Relaxed structures: Fm-3m Ag(100) on P6/mmm ScB2(10-11)

5 cells of Ag(100) on 3 of ScB2(10-11), with [031] along [1-10-1]; the film is strained by +3.3% and −2.4% in the plane and −0.4% along its normal. The learned potential PET-MAD placed the film on the substrate, for up to three pairs of terminations. DFT then relaxed up to 6 Å on each side of the interface, with the rest of the substrate held and the rest of the film rigid, and the same atoms of each slab alone.

The interface (Ag30B36Sc18), relaxed in r2SCAN+rVV10:
84
Lattice="-4.7149 -4.4573 0 4.7149 -4.4573 0 0 0 38.4" pbc="T T F"
B 0.003 -6.381 7.563
B -1.569 -1.923 7.563
B 1.575 -1.923 7.563
Sc -3.143 -3.828 7.655
Sc 0 -3.828 7.655
Sc 3.143 -3.828 7.655
B -1.568 -5.812 8.02
B 1.575 -5.812 8.02
B 0.003 -1.355 8.02
B -1.57 -4.643 9.491
B 1.573 -4.643 9.491
B 0.001 -0.185 9.491
Sc 0 -6.617 9.912
Sc -1.572 -2.159 9.912
Sc 1.572 -2.159 9.912
B -3.144 -4.117 10.199
B 0 -4.117 10.199
B 3.143 -4.117 10.199
B -3.142 -3.029 11.657
B 0.001 -3.029 11.657
B 3.144 -3.029 11.657
Sc -1.572 -4.973 12.008
Sc 1.571 -4.973 12.008
Sc -0.001 -0.516 12.008
B 0 -6.939 12.365
B -1.572 -2.482 12.365
B 1.572 -2.482 12.365
B -3.143 -5.831 13.802
B 0 -5.831 13.802
B 3.143 -5.831 13.802
Sc -3.144 -3.324 14.173
Sc -0.001 -3.322 14.173
Sc 3.143 -3.323 14.174
B -1.571 -5.279 14.515
B 1.57 -5.277 14.516
B -0.003 -0.821 14.512
B -0.002 -8.628 15.953
B -1.575 -4.171 15.956
B 1.57 -4.171 15.956
Sc 0.003 -6.12 16.308
Sc -1.579 -1.661 16.291
Sc 1.57 -1.656 16.284
B -3.15 -3.625 16.668
B -0.002 -3.633 16.664
B 3.147 -3.63 16.67
B 1.565 -6.953 18.11
B -1.57 -6.938 18.087
B -0.01 -2.478 18.062
Sc -1.575 -4.453 18.481
Sc 1.577 -4.423 18.494
Sc -0.005 -0.022 18.48
B 1.569 -1.935 18.606
B -0.006 -6.388 18.717
B -1.584 -1.942 18.655
Ag -1.217 -7.342 20.621
Ag 0.776 -2.063 20.726
Ag 2.808 -5.624 20.818
Ag -3.057 -3.743 20.833
Ag -0.044 -4.838 20.862
Ag -2.059 -5.606 22.785
Ag 1.769 -3.819 22.791
Ag -1.055 -2.969 22.81
Ag -0.158 -0.232 22.807
Ag 0.801 -6.513 22.887
Ag -1.104 -7.384 24.846
Ag 2.695 -5.612 24.835
Ag -0.142 -4.717 24.847
Ag 0.792 -2.042 24.831
Ag -2.962 -3.839 24.853
Ag 0.798 -6.502 26.863
Ag -2.032 -5.61 26.863
Ag 1.741 -3.827 26.863
Ag -1.088 -2.936 26.863
Ag -0.145 -0.261 26.863
Ag -1.092 -7.397 28.901
Ag 2.679 -5.614 28.901
Ag -0.149 -4.723 28.901
Ag -2.978 -3.831 28.901
Ag 0.793 -2.048 28.901
Ag 0.793 -6.504 30.895
Ag -2.036 -5.612 30.895
Ag 1.736 -3.83 30.895
Ag -1.093 -2.938 30.895
Ag -0.15 -0.264 30.895

The strained slab of Fm-3m Ag(100) alone (Ag30), relaxed in r2SCAN+rVV10:
30
Lattice="-4.7149 -4.4573 0 4.7149 -4.4573 0 0 0 24" pbc="T T F"
Ag -1.097 -7.391 6.953
Ag 2.675 -5.608 6.953
Ag -0.154 -4.716 6.953
Ag -2.982 -3.825 6.953
Ag 0.789 -2.042 6.953
Ag 0.79 -6.501 8.948
Ag -2.039 -5.609 8.948
Ag 1.733 -3.826 8.948
Ag -1.096 -2.935 8.948
Ag -0.153 -0.261 8.948
Ag -1.095 -7.392 10.985
Ag 2.677 -5.609 10.985
Ag -0.152 -4.718 10.985
Ag -2.981 -3.826 10.985
Ag 0.791 -2.043 10.985
Ag 0.792 -6.5 13.015
Ag -2.037 -5.609 13.015
Ag 1.735 -3.826 13.015
Ag -1.094 -2.934 13.015
Ag -0.151 -0.26 13.015
Ag -1.098 -7.396 15.053
Ag 2.674 -5.613 15.053
Ag -0.155 -4.722 15.053
Ag -2.984 -3.83 15.053
Ag 0.788 -2.047 15.053
Ag 0.788 -6.503 17.047
Ag -2.041 -5.611 17.047
Ag 1.731 -3.828 17.047
Ag -1.098 -2.937 17.047
Ag -0.155 -0.263 17.047
